Relaxed structures from a DFT study of these cases:
- dicarbonyl(cyclopentadienyl)(ethyl)ruthenium adsorbed on amorphous WO3 with 4.1 OH per nm² (a model of tungsten's native oxide)
- the reaction O-H* + RuCpEt(CO)2 → O-Ru(C5H5)(CO)2* + C2H6 (RuCpEt(CO)2 = dicarbonyl(cyclopentadienyl)(ethyl)ruthenium) on amorphous WO3 with 4.1 OH per nm² (a model of tungsten's native oxide)
- the reaction RuCpEt(CO)2 → Ru(C5H5)(CO)2* + Et* (RuCpEt(CO)2 = dicarbonyl(cyclopentadienyl)(ethyl)ruthenium) on amorphous WO3 with 4.1 OH per nm² (a model of tungsten's native oxide)
- the reaction RuCpEt(CO)2 → Ru(C5H5)Et(CO)* + CO (RuCpEt(CO)2 = dicarbonyl(cyclopentadienyl)(ethyl)ruthenium) on amorphous WO3 with 4.1 OH per nm² (a model of tungsten's native oxide)

They can include metastable forms and reference structures, such as a clean host or a free molecule. Learned potentials proposed many of the starting structures, and made any amorphous part.

A slab (C9H16O77RuW24), relaxed in r2SCAN+rVV10 with the first 41 atoms held:
127
Lattice="13 0 0 -6.5 11.2583 0 0 0 32.5" pbc="T T F"
O 9.265 6.312 6
O 4.03 7.802 6.834
O 5.082 1.396 6.901
O 6.802 7.093 6.996
W 8.525 6.497 7.505
O 9.619 2.319 7.848
W 5.19 7.299 7.954
O -4.59 11.031 8.09
O 8.461 4.839 8.161
O -3.351 7.589 8.39
W 5.209 1.922 8.495
O -0.436 8.037 8.542
O 4.078 3.421 8.591
O 6.772 2.964 8.651
O 0 2.267 8.779
O 4.562 5.848 8.786
O 1.914 5.646 9.039
W 8.707 3.062 9.056
O 5.324 8.605 9.173
O 6.236 0.538 9.312
O -2.498 9.728 9.434
O 3.776 1.086 9.534
O 7.17 6.813 9.628
W -1.751 8.041 9.59
W 3.144 4.679 9.686
W -3.952 10.958 9.659
O -5.116 9.355 10.006
O -2.032 6.262 10.066
O 8.383 1.628 10.191
O 9.856 3.882 10.182
O 2.038 3.284 10.321
W 0.402 2.379 10.408
O 1.269 0.734 10.642
W 6.707 8.163 10.662
O -0.513 4.042 10.75
W 7.045 0.512 11.014
O 11.819 1.503 11.228
O 2.555 7.682 11.188
O 1.342 10.29 11.179
O 3.686 5.254 11.292
O -0.996 8.367 11.286
O 5.68 9.829 11.316
W -1.931 4.939 11.45
O 5.272 7.291 11.638
O 5.376 0.195 11.746
O -3.499 10.398 11.774
O 9.243 5.732 12.001
O 7.742 7.865 12.187
W 5.121 11.233 12.223
O -0.999 6.107 12.439
W 3.582 7.04 12.363
O 7.266 1.648 12.535
O 3.239 1.685 12.65
O 3.47 10.962 12.728
O 10.629 3.744 12.785
O 0.64 2.844 12.858
W 3.878 0.139 12.954
W -0.709 8.162 13.176
W 8.757 6.786 13.359
O -2.714 7.693 13.401
O 1.005 8.673 13.367
O 2.379 6.003 13.468
O 3.583 8.441 13.58
O -1.372 9.698 13.652
O 6.127 11.213 13.662
O 7.25 5.845 14.031
O 4.661 5.831 14.096
O 5.302 0.906 14.248
W 6.797 1.867 14.345
O 8.623 2.886 14.408
O 6.079 3.455 14.393
W 0.726 3.25 14.542
W 2.426 9.772 14.463
O -3.699 10.887 14.525
O 1.446 11.256 14.466
O 9.689 5.462 14.596
O 10.942 1.77 14.704
O 2.608 3.499 14.72
W 10.164 3.695 14.703
O -0.9 4.064 14.8
O -0.59 7.163 14.829
O 8.184 8.186 14.808
H -1.403 6.671 15.024
W 3.098 5.303 15.098
O 3.98 10.451 15.342
H 0.488 5.807 15.387
O 0.441 1.761 15.477
O 1.116 5.059 15.515
W 6.11 5.463 15.46
W -4.65 9.772 15.607
W 11.785 0.493 15.681
O 1.827 8.978 15.866
O 6.73 10.458 16.108
O 7.095 1.79 16.246
O 4.456 4.668 16.186
O 2.896 6.73 16.229
H 2.314 7.541 16.203
O 6.105 6.947 16.277
H 7.61 1.077 16.638
H 7.304 3.528 16.632
O 10.179 3.6 16.559
O 7.186 4.504 16.628
H 3.49 2.428 16.796
O -3.747 9.499 17.016
H 4.677 0.243 17.072
H 2.345 1.126 17.086
H 10.946 3.547 17.15
O 11.405 0.963 17.266
C 3.156 1.702 17.537
C 4.295 0.785 17.946
O -0.226 3.603 17.86
C 0.788 3.265 18.317
H 5.135 1.339 18.369
H 3.31 5.639 18.443
H 5.151 3.706 18.525
H 3.982 0.035 18.674
Ru 2.353 2.854 19.184
C 3.412 4.896 19.22
C 4.403 3.888 19.28
C 1.621 1.246 19.745
O 1.172 0.247 20.094
C 2.602 4.785 20.398
C 4.211 3.137 20.47
H 1.763 5.414 20.649
H 4.812 2.308 20.806
C 3.093 3.705 21.166
H 2.696 3.364 22.109

A slab (C9H16O77RuW24), relaxed in r2SCAN+rVV10 with the first 41 atoms held:
127
Lattice="13 0 0 -6.5 11.2583 0 0 0 32.5" pbc="T T F"
O 9.265 6.312 6
O 4.03 7.802 6.834
O 5.082 1.396 6.901
O 6.802 7.093 6.996
W 8.525 6.497 7.505
O 9.619 2.319 7.848
W 5.19 7.299 7.954
O -4.59 11.031 8.09
O 8.461 4.839 8.161
O -3.351 7.589 8.39
W 5.209 1.922 8.495
O -0.436 8.037 8.542
O 4.078 3.421 8.591
O 6.772 2.964 8.651
O 0 2.267 8.779
O 4.562 5.848 8.786
O 1.914 5.646 9.039
W 8.707 3.062 9.056
O 5.324 8.605 9.173
O 6.236 0.538 9.312
O -2.498 9.728 9.434
O 3.776 1.086 9.534
O 7.17 6.813 9.628
W -1.751 8.041 9.59
W 3.144 4.679 9.686
W -3.952 10.958 9.659
O -5.116 9.355 10.006
O -2.032 6.262 10.066
O 8.383 1.628 10.191
O 9.856 3.882 10.182
O 2.038 3.284 10.321
W 0.402 2.379 10.408
O 1.269 0.734 10.642
W 6.707 8.163 10.662
O -0.513 4.042 10.75
W 7.045 0.512 11.014
O 11.819 1.503 11.228
O 2.555 7.682 11.188
O 1.342 10.29 11.179
O 3.686 5.254 11.292
O -0.996 8.367 11.286
O 5.685 9.834 11.319
W -1.932 4.935 11.454
O 5.277 7.293 11.641
O 5.376 0.178 11.739
O -3.501 10.406 11.772
O 9.241 5.742 12.03
O 7.751 7.885 12.197
W 5.126 11.236 12.228
O -1.006 6.108 12.44
W 3.58 7.038 12.366
O 7.251 1.651 12.52
O 3.261 1.712 12.595
O 3.473 10.961 12.729
O 10.617 3.739 12.773
W 3.88 0.167 12.936
O 0.648 2.822 12.85
W -0.713 8.169 13.174
O 1.001 8.692 13.35
W 8.745 6.806 13.371
O -2.704 7.676 13.448
O 2.387 5.999 13.473
O 3.584 8.445 13.575
O -1.392 9.696 13.66
O 6.13 11.208 13.672
O 4.668 5.841 14.115
O 7.255 5.875 14.059
O 5.301 0.927 14.225
W 6.801 1.891 14.338
O 8.624 2.877 14.359
O 6.09 3.481 14.376
W 2.411 9.775 14.445
W 0.724 3.251 14.532
O -3.75 10.957 14.49
O 1.427 11.25 14.45
O 10.954 1.769 14.649
O 9.678 5.448 14.642
O 2.609 3.493 14.718
W 10.156 3.704 14.705
O -0.9 4.075 14.766
O -0.534 7.165 14.816
O 8.198 8.229 14.835
W 3.105 5.298 15.109
H -1.334 6.669 15.055
O 3.966 10.469 15.344
H 0.499 5.793 15.385
O 0.434 1.78 15.494
O 1.119 5.041 15.528
W 6.107 5.464 15.486
W -4.68 9.844 15.585
W 11.757 0.511 15.668
O 1.834 8.972 15.852
O 6.692 10.489 16.125
O 7.072 1.783 16.232
O 4.459 4.661 16.197
O 2.89 6.728 16.222
H 2.33 7.557 16.197
O 6.117 6.945 16.31
O 10.17 3.503 16.546
O 7.196 4.5 16.634
H 7.271 0.955 16.687
H 7.287 3.524 16.675
H -2.413 7.662 16.672
O -3.747 9.653 16.988
H 10.561 2.79 17.087
H -0.554 9.33 17.128
O 11.331 1.081 17.223
C -2.231 6.931 17.443
H -0.006 6.73 17.455
C -0.963 6.428 17.851
H 0.461 10.541 17.905
C -0.437 9.915 18.043
H -1.302 10.576 18.126
H 8.711 6.498 18.211
C -3.225 6.327 18.274
C -1.166 5.534 18.93
C -2.574 5.468 19.188
H 0.649 8.448 19.208
C -0.261 9.05 19.281
H -0.397 4.994 19.461
Ru -1.856 7.632 19.579
H 9.949 4.869 19.947
C -2.964 9.077 19.895
O -3.655 9.975 20.096
H -0.153 9.683 20.162
C -1.406 7.608 21.371
O -1.122 7.569 22.486

A slab (C9H16O77RuW24), relaxed in r2SCAN+rVV10 with the first 41 atoms held:
127
Lattice="13 0 0 -6.5 11.2583 0 0 0 32.5" pbc="T T F"
O 9.265 6.312 6
O 4.03 7.802 6.834
O 5.082 1.396 6.901
O 6.802 7.093 6.996
W 8.525 6.497 7.505
O 9.619 2.319 7.848
W 5.19 7.299 7.954
O -4.59 11.031 8.09
O 8.461 4.839 8.161
O -3.351 7.589 8.39
W 5.209 1.922 8.495
O -0.436 8.037 8.542
O 4.078 3.421 8.591
O 6.772 2.964 8.651
O 0 2.267 8.779
O 4.562 5.848 8.786
O 1.914 5.646 9.039
W 8.707 3.062 9.056
O 5.324 8.605 9.173
O 6.236 0.538 9.312
O -2.498 9.728 9.434
O 3.776 1.086 9.534
O 7.17 6.813 9.628
W -1.751 8.041 9.59
W 3.144 4.679 9.686
W -3.952 10.958 9.659
O -5.116 9.355 10.006
O -2.032 6.262 10.066
O 8.383 1.628 10.191
O 9.856 3.882 10.182
O 2.038 3.284 10.321
W 0.402 2.379 10.408
O 1.269 0.734 10.642
W 6.707 8.163 10.662
O -0.513 4.042 10.75
W 7.045 0.512 11.014
O 11.819 1.503 11.228
O 2.555 7.682 11.188
O 1.342 10.29 11.179
O 3.686 5.254 11.292
O -0.996 8.367 11.286
O 5.689 9.832 11.321
W -1.931 4.936 11.452
O 5.277 7.291 11.638
O 5.375 0.187 11.748
O -3.5 10.408 11.79
O 9.245 5.735 12.029
O 7.752 7.88 12.189
W 5.128 11.237 12.227
O -1.004 6.112 12.443
W 3.581 7.035 12.364
O 7.257 1.655 12.514
O 3.256 1.693 12.656
O 3.475 10.962 12.722
O 10.637 3.741 12.774
O 0.647 2.834 12.855
W 3.89 0.147 12.963
W -0.711 8.155 13.175
O 1.003 8.66 13.346
W 8.743 6.805 13.364
O -2.715 7.69 13.437
O 2.384 6 13.473
O 3.594 8.446 13.569
O -1.368 9.696 13.657
O 6.128 11.216 13.674
O 7.259 5.863 14.046
O 4.665 5.84 14.106
O 5.322 0.923 14.255
W 6.816 1.904 14.331
O 8.634 2.904 14.315
O 6.087 3.486 14.353
W 2.425 9.772 14.442
O 1.425 11.234 14.433
W 0.726 3.259 14.537
O -3.7 10.911 14.547
O 9.696 5.463 14.647
O 10.952 1.775 14.656
O 2.607 3.497 14.732
W 10.16 3.714 14.703
O -0.898 4.082 14.78
O -0.574 7.172 14.843
O 8.162 8.217 14.807
H -1.388 6.684 15.044
W 3.108 5.305 15.11
O 3.963 10.474 15.34
H 0.498 5.808 15.394
O 0.435 1.785 15.496
O 1.119 5.056 15.534
W 6.11 5.465 15.478
W -4.686 9.803 15.606
W 11.759 0.516 15.67
O 1.821 8.955 15.831
H -0.482 10.264 16.069
O 6.696 10.495 16.122
O 7.156 1.839 16.201
O 4.465 4.656 16.19
O 2.909 6.732 16.226
H 2.343 7.556 16.202
O 6.104 6.954 16.285
O 10.147 3.503 16.545
O 7.206 4.514 16.619
H 7.325 3.538 16.659
H 7.378 1.066 16.761
O -3.805 9.538 17.029
H 10.495 2.763 17.081
C -0.803 10.269 17.1
O 11.333 1.092 17.223
H 4.883 1.065 17.366
C 5.085 0.089 17.782
H -0.321 8.192 17.783
C -0.728 9.165 18.009
O 3.327 9.937 18.208
C 2.262 10.312 18.427
Ru 0.544 10.867 18.857
C -1.721 10.924 19.111
C 7.652 1.322 19.209
C -1.31 9.57 19.233
O 8.023 2.395 19.406
H 4.289 0.254 19.871
H -1.397 8.965 20.122
H 2.42 8.66 20.556
H 0.729 8.229 20.756
C 1.121 10.374 20.89
C 1.505 8.919 21.092
H 1.935 11.022 21.213
H 0.242 10.639 21.482
H 1.684 8.714 22.154

A slab (C9H16O77RuW24), relaxed in r2SCAN+rVV10 with the first 41 atoms held:
127
Lattice="13 0 0 -6.5 11.2583 0 0 0 32.5" pbc="T T F"
O 9.265 6.312 6
O 4.03 7.802 6.834
O 5.082 1.396 6.901
O 6.802 7.093 6.996
W 8.525 6.497 7.505
O 9.619 2.319 7.848
W 5.19 7.299 7.954
O -4.59 11.031 8.09
O 8.461 4.839 8.161
O -3.351 7.589 8.39
W 5.209 1.922 8.495
O -0.436 8.037 8.542
O 4.078 3.421 8.591
O 6.772 2.964 8.651
O 0 2.267 8.779
O 4.562 5.848 8.786
O 1.914 5.646 9.039
W 8.707 3.062 9.056
O 5.324 8.605 9.173
O 6.236 0.538 9.312
O -2.498 9.728 9.434
O 3.776 1.086 9.534
O 7.17 6.813 9.628
W -1.751 8.041 9.59
W 3.144 4.679 9.686
W -3.952 10.958 9.659
O -5.116 9.355 10.006
O -2.032 6.262 10.066
O 8.383 1.628 10.191
O 9.856 3.882 10.182
O 2.038 3.284 10.321
W 0.402 2.379 10.408
O 1.269 0.734 10.642
W 6.707 8.163 10.662
O -0.513 4.042 10.75
W 7.045 0.512 11.014
O 11.819 1.503 11.228
O 2.555 7.682 11.188
O 1.342 10.29 11.179
O 3.686 5.254 11.292
O -0.996 8.367 11.286
O 5.67 9.836 11.289
W -1.926 4.943 11.441
O 5.27 7.307 11.641
O 5.393 0.153 11.755
O -3.488 10.375 11.773
O 9.235 5.718 12.029
O 7.743 7.883 12.207
W 5.117 11.233 12.208
O -1.001 6.11 12.429
W 3.572 7.05 12.383
O 3.26 1.677 12.546
O 7.264 1.671 12.516
O 3.457 10.993 12.705
O 0.565 2.663 12.778
O 10.647 3.733 12.772
W 3.881 0.147 12.932
W -0.708 8.187 13.182
O -2.709 7.706 13.344
O 1.018 8.801 13.298
W 8.766 6.811 13.358
O 2.31 6.105 13.519
O 3.6 8.487 13.558
O 6.125 11.167 13.65
O -1.384 9.695 13.728
O 4.622 5.851 14.081
O 7.263 5.898 14.072
O 5.293 0.963 14.215
O 2.566 3.601 14.246
W 6.802 1.901 14.327
O 8.681 2.895 14.415
W 0.742 3.159 14.444
O 6.126 3.507 14.352
W 2.366 9.798 14.39
O 7.927 0.052 14.457
O -3.749 10.964 14.487
O 11.074 1.837 14.609
O 9.723 5.456 14.619
W 10.216 3.72 14.674
O -0.73 4.212 14.684
O -0.507 7.174 14.746
H -0.694 6.217 14.753
O -4.728 8.211 14.88
W 3.022 5.262 15.081
O 3.949 10.538 15.311
O 0.54 1.692 15.432
W 6.051 5.5 15.432
W 11.78 0.498 15.624
W -4.677 9.85 15.583
O 1.836 9.019 15.823
O 1.414 4.469 16.014
O 4.398 4.631 16.12
H 2.163 7.528 16.139
O 6.662 10.434 16.087
O 7.053 1.821 16.232
O 2.697 6.688 16.167
O 6.024 6.98 16.263
O 10.372 3.56 16.527
O 7.1 4.541 16.633
H 7.384 1.022 16.655
H 7.172 3.562 16.665
H 0.897 4.939 16.696
H 10.745 2.79 17.005
O -3.804 9.743 17.032
O -0.904 9.363 17.136
O 11.396 1.104 17.183
H 8.448 7.139 17.432
C -1.344 8.562 17.834
O 0.293 5.485 18.232
H 9.399 4.829 18.356
C 8.817 6.968 18.43
C -0.586 6.19 18.531
C 9.312 5.741 18.925
Ru -1.974 7.261 19.007
H -4.424 8.962 19.424
C -4.12 7.93 19.49
H 0.197 8.603 19.976
C -3.308 5.932 20.293
C -0.692 8.202 20.464
C -3.598 7.28 20.634
H -1.265 9.055 20.834
H -2.908 5.179 20.954
H 0.314 6.439 21.241
C -0.284 7.279 21.599
H -3.409 7.744 21.589
H -1.144 6.862 22.128
H 0.32 7.817 22.339

A slab (C9H16O77RuW24), relaxed in r2SCAN+rVV10 with the first 41 atoms held:
127
Lattice="13 0 0 -6.5 11.2583 0 0 0 32.5" pbc="T T F"
O 9.265 6.312 6
O 4.03 7.802 6.834
O 5.082 1.396 6.901
O 6.802 7.093 6.996
W 8.525 6.497 7.505
O 9.619 2.319 7.848
W 5.19 7.299 7.954
O -4.59 11.031 8.09
O 8.461 4.839 8.161
O -3.351 7.589 8.39
W 5.209 1.922 8.495
O -0.436 8.037 8.542
O 4.078 3.421 8.591
O 6.772 2.964 8.651
O 0 2.267 8.779
O 4.562 5.848 8.786
O 1.914 5.646 9.039
W 8.707 3.062 9.056
O 5.324 8.605 9.173
O 6.236 0.538 9.312
O -2.498 9.728 9.434
O 3.776 1.086 9.534
O 7.17 6.813 9.628
W -1.751 8.041 9.59
W 3.144 4.679 9.686
W -3.952 10.958 9.659
O -5.116 9.355 10.006
O -2.032 6.262 10.066
O 8.383 1.628 10.191
O 9.856 3.882 10.182
O 2.038 3.284 10.321
W 0.402 2.379 10.408
O 1.269 0.734 10.642
W 6.707 8.163 10.662
O -0.513 4.042 10.75
W 7.045 0.512 11.014
O 11.819 1.503 11.228
O 2.555 7.682 11.188
O 1.342 10.29 11.179
O 3.686 5.254 11.292
O -0.996 8.367 11.286
O 5.68 9.829 11.311
W -1.931 4.939 11.451
O 5.271 7.293 11.639
O 5.374 0.192 11.745
O -3.501 10.4 11.775
O 9.24 5.727 11.998
O 7.742 7.866 12.188
W 5.119 11.231 12.219
O -1 6.106 12.439
W 3.581 7.038 12.364
O 7.259 1.651 12.535
O 3.243 1.691 12.643
O 3.468 10.959 12.723
O 10.63 3.744 12.787
W 3.878 0.145 12.95
O 0.652 2.851 12.865
W -0.717 8.163 13.177
W 8.754 6.781 13.356
O -2.716 7.689 13.395
O 0.997 8.676 13.369
O 2.376 5.993 13.463
O 3.573 8.438 13.583
O -1.383 9.699 13.653
O 6.125 11.209 13.658
O 7.247 5.847 14.025
O 4.657 5.837 14.094
O 5.295 0.91 14.249
W 6.794 1.871 14.347
O 8.621 2.883 14.413
O 6.073 3.457 14.394
O 7.943 0.002 14.459
W 2.417 9.773 14.463
O -3.717 10.905 14.521
W 0.729 3.248 14.551
O 9.687 5.459 14.595
O 10.941 1.767 14.696
W 10.164 3.693 14.705
O 2.611 3.494 14.76
O -0.899 4.057 14.806
O -0.597 7.164 14.829
O 8.197 8.185 14.813
H -1.409 6.67 15.024
W 3.092 5.316 15.101
O 3.974 10.448 15.337
H 0.481 5.808 15.389
O 0.441 1.751 15.475
O 1.112 5.062 15.518
W 6.106 5.475 15.461
W -4.656 9.777 15.599
W 11.78 0.489 15.674
O 1.814 8.991 15.87
O 6.723 10.449 16.096
O 7.08 1.786 16.247
O 4.456 4.692 16.189
O 2.889 6.748 16.213
H 2.303 7.556 16.213
O 6.113 6.967 16.263
H 7.608 1.086 16.646
O 10.186 3.596 16.56
O 7.183 4.516 16.623
H 3.827 2.314 16.749
H 7.274 3.539 16.655
O -3.74 9.539 17.011
H 10.956 3.536 17.148
O 11.395 0.962 17.257
C 3.879 2.164 17.817
O -0.2 3.532 17.894
H -2.559 11.205 18.013
C 0.661 2.906 18.364
C 3.952 0.919 18.48
H 3.887 4.258 18.626
C 3.903 3.196 18.814
C 0.939 0.426 19.204
Ru 2.008 1.942 19.152
O -6.185 10.721 19.251
C 4.02 1.165 19.89
C 4.007 2.572 20.08
H 0.453 4.54 20.566
H 4.102 0.416 20.661
C 1.123 2.525 21.033
H 4.036 3.08 21.032
H 0.111 2.127 21.108
H 2.103 4.473 21.165
C 1.112 4.025 21.268
H 1.726 2.011 21.786
H 0.754 4.257 22.278

A slab (C9H16O77RuW24), relaxed in r2SCAN+rVV10 with the first 41 atoms held:
127
Lattice="13 0 0 -6.5 11.2583 0 0 0 32.5" pbc="T T F"
O 9.265 6.312 6
O 4.03 7.802 6.834
O 5.082 1.396 6.901
O 6.802 7.093 6.996
W 8.525 6.497 7.505
O 9.619 2.319 7.848
W 5.19 7.299 7.954
O -4.59 11.031 8.09
O 8.461 4.839 8.161
O -3.351 7.589 8.39
W 5.209 1.922 8.495
O -0.436 8.037 8.542
O 4.078 3.421 8.591
O 6.772 2.964 8.651
O 0 2.267 8.779
O 4.562 5.848 8.786
O 1.914 5.646 9.039
W 8.707 3.062 9.056
O 5.324 8.605 9.173
O 6.236 0.538 9.312
O -2.498 9.728 9.434
O 3.776 1.086 9.534
O 7.17 6.813 9.628
W -1.751 8.041 9.59
W 3.144 4.679 9.686
W -3.952 10.958 9.659
O -5.116 9.355 10.006
O -2.032 6.262 10.066
O 8.383 1.628 10.191
O 9.856 3.882 10.182
O 2.038 3.284 10.321
W 0.402 2.379 10.408
O 1.269 0.734 10.642
W 6.707 8.163 10.662
O -0.513 4.042 10.75
W 7.045 0.512 11.014
O 11.819 1.503 11.228
O 2.555 7.682 11.188
O 1.342 10.29 11.179
O 3.686 5.254 11.292
O -0.996 8.367 11.286
O 5.69 9.835 11.314
W -1.928 4.94 11.451
O 5.278 7.298 11.646
O 5.373 0.171 11.736
O -3.506 10.404 11.772
O 9.247 5.74 12.032
O 7.761 7.886 12.195
W 5.13 11.235 12.227
O -1.002 6.109 12.446
W 3.577 7.037 12.368
O 7.227 1.664 12.511
O 3.258 1.708 12.602
O 3.478 10.955 12.719
O 10.63 3.732 12.764
W 3.879 0.162 12.934
O 0.634 2.825 12.856
W -0.717 8.161 13.183
O 1 8.695 13.344
W 8.74 6.801 13.372
O 2.372 5.998 13.464
O -2.701 7.658 13.476
O 3.574 8.439 13.583
O -1.401 9.69 13.649
O 6.135 11.197 13.673
O 7.24 5.879 14.043
O 4.654 5.831 14.1
O 5.298 0.915 14.233
W 6.795 1.888 14.333
O 8.62 2.86 14.303
O 7.939 0.008 14.432
O 6.076 3.473 14.392
W 2.394 9.769 14.444
W 0.713 3.25 14.537
O -3.75 10.94 14.491
O 10.952 1.749 14.636
O 9.653 5.421 14.642
O 2.599 3.497 14.715
W 10.144 3.681 14.679
O -0.914 4.063 14.788
O 8.196 8.217 14.843
O -0.508 7.21 14.85
W 3.089 5.301 15.102
H -1.325 6.866 15.241
O 3.965 10.454 15.339
H 0.483 5.793 15.426
O 0.43 1.777 15.498
O 1.11 5.04 15.535
W 6.093 5.474 15.477
W -4.67 9.83 15.594
W 11.755 0.492 15.659
O 1.794 9.009 15.861
O 6.703 10.485 16.128
O 7.115 1.804 16.224
O 4.445 4.68 16.197
O 2.874 6.749 16.194
H 2.26 7.528 16.223
O 6.087 6.965 16.281
O 10.111 3.456 16.522
H 7.578 1.069 16.64
O 7.198 4.528 16.619
H 7.315 3.554 16.67
H -2.632 6.171 16.841
O -3.73 9.645 16.996
H 10.44 2.716 17.069
O 11.317 1.066 17.211
H -0.737 4.394 17.608
C -1.875 6.331 17.596
C -0.882 5.381 18.017
H 8.402 7.361 18.129
H -2.329 8.383 18.328
C -1.717 7.497 18.391
H 7.496 6.01 18.791
C 7.929 6.98 19.037
C -0.14 5.96 19.07
C -0.666 7.271 19.311
H 7.101 7.659 19.274
O 8.916 3.328 19.377
C 9.576 4.261 19.544
H 0.673 5.495 19.605
Ru -2.338 5.736 19.738
H -0.309 7.972 20.049
C 8.901 6.887 20.2
H -3.719 7.872 20.48
H 8.4 6.475 21.076
C -2.175 5.4 21.55
O -2.062 5.196 22.677

A slab (C8H16O76RuW24), relaxed in r2SCAN+rVV10 with the first 41 atoms held:
125
Lattice="13 0 0 -6.5 11.2583 0 0 0 32.5" pbc="T T F"
O 9.265 6.312 6
O 4.03 7.802 6.834
O 5.083 1.396 6.901
O 6.802 7.093 6.996
W 8.525 6.497 7.505
O 9.619 2.319 7.848
W 5.19 7.299 7.954
O -4.59 11.031 8.09
O 8.461 4.839 8.161
O -3.351 7.589 8.39
W 5.209 1.922 8.495
O -0.436 8.037 8.541
O 4.078 3.421 8.591
O 6.772 2.964 8.651
O 0 2.267 8.779
O 4.562 5.848 8.786
O 1.914 5.646 9.039
W 8.707 3.062 9.056
O 5.324 8.605 9.173
O 6.236 0.538 9.312
O -2.498 9.727 9.434
O 3.776 1.086 9.534
O 7.17 6.813 9.628
W -1.751 8.041 9.59
W 3.143 4.679 9.686
W -3.952 10.958 9.659
O -5.116 9.355 10.006
O -2.032 6.262 10.066
O 8.383 1.628 10.191
O 9.856 3.882 10.182
O 2.038 3.284 10.321
W 0.402 2.379 10.408
O 1.269 0.734 10.642
W 6.707 8.163 10.662
O -0.513 4.042 10.75
W 7.045 0.512 11.014
O 11.819 1.503 11.228
O 2.555 7.682 11.188
O 1.342 10.29 11.179
O 3.686 5.254 11.291
O -0.996 8.367 11.286
O 5.684 9.833 11.314
W -1.932 4.938 11.453
O 5.276 7.298 11.639
O 5.372 0.191 11.738
O -3.501 10.404 11.776
O 9.24 5.726 12.023
O 7.746 7.887 12.2
W 5.112 11.235 12.211
O -1.001 6.105 12.439
W 3.578 7.042 12.368
O 7.261 1.651 12.524
O 3.241 1.696 12.637
O 3.461 10.981 12.692
O 10.631 3.741 12.787
W 3.883 0.153 12.946
O 0.631 2.825 12.879
W -0.714 8.166 13.179
W 8.746 6.803 13.359
O -2.713 7.689 13.395
O 0.997 8.676 13.373
O 2.377 6.004 13.476
O 3.574 8.446 13.574
O -1.383 9.701 13.654
O 6.099 11.221 13.682
O 7.252 5.862 14.035
O 4.661 5.842 14.101
O 5.304 0.921 14.234
W 6.798 1.889 14.337
O 8.625 2.904 14.354
O 6.075 3.475 14.366
O 7.95 0.011 14.46
W 2.411 9.776 14.475
O -3.702 10.909 14.524
W 0.722 3.267 14.556
O 9.691 5.471 14.638
O 10.94 1.801 14.735
O 2.603 3.509 14.732
W 10.156 3.72 14.704
O -0.901 4.091 14.796
O -0.593 7.166 14.83
O 8.238 8.172 14.857
H -1.402 6.667 15.025
W 3.1 5.315 15.11
O 3.971 10.444 15.316
H 0.492 5.813 15.427
O 0.436 1.803 15.536
W 6.106 5.471 15.465
W 11.813 0.481 15.597
O 1.119 5.064 15.558
W -4.615 9.78 15.619
O 1.806 8.982 15.881
O 6.754 10.441 16.093
O 7.083 1.828 16.226
O 4.458 4.678 16.192
O 2.907 6.758 16.218
H 2.308 7.56 16.197
O 6.107 6.962 16.277
H 7.265 3.522 16.627
O 10.15 3.566 16.57
O 7.186 4.506 16.611
H 7.655 1.193 16.687
H 10.602 2.912 17.121
O -3.726 9.582 17.053
O 11.384 0.804 17.271
H 4.962 8.732 17.629
H 2.228 11.149 17.622
H 8.959 1.612 18.034
C 8.906 0.599 18.444
C 4.865 9.145 18.623
H 2.697 8.921 19.032
Ru 10.891 0.109 19.073
H 6.833 0.793 19.066
H 6.968 9.761 19.111
C 3.674 9.234 19.369
C 5.932 9.694 19.408
C 7.807 0.518 19.487
H 1.206 10.769 19.894
C 10.871 1.696 19.997
H 8.001 1.194 20.321
O 10.834 2.659 20.636
C 3.965 9.875 20.613
C 5.38 10.136 20.634
H 3.273 10.052 21.42
H 5.922 10.591 21.448
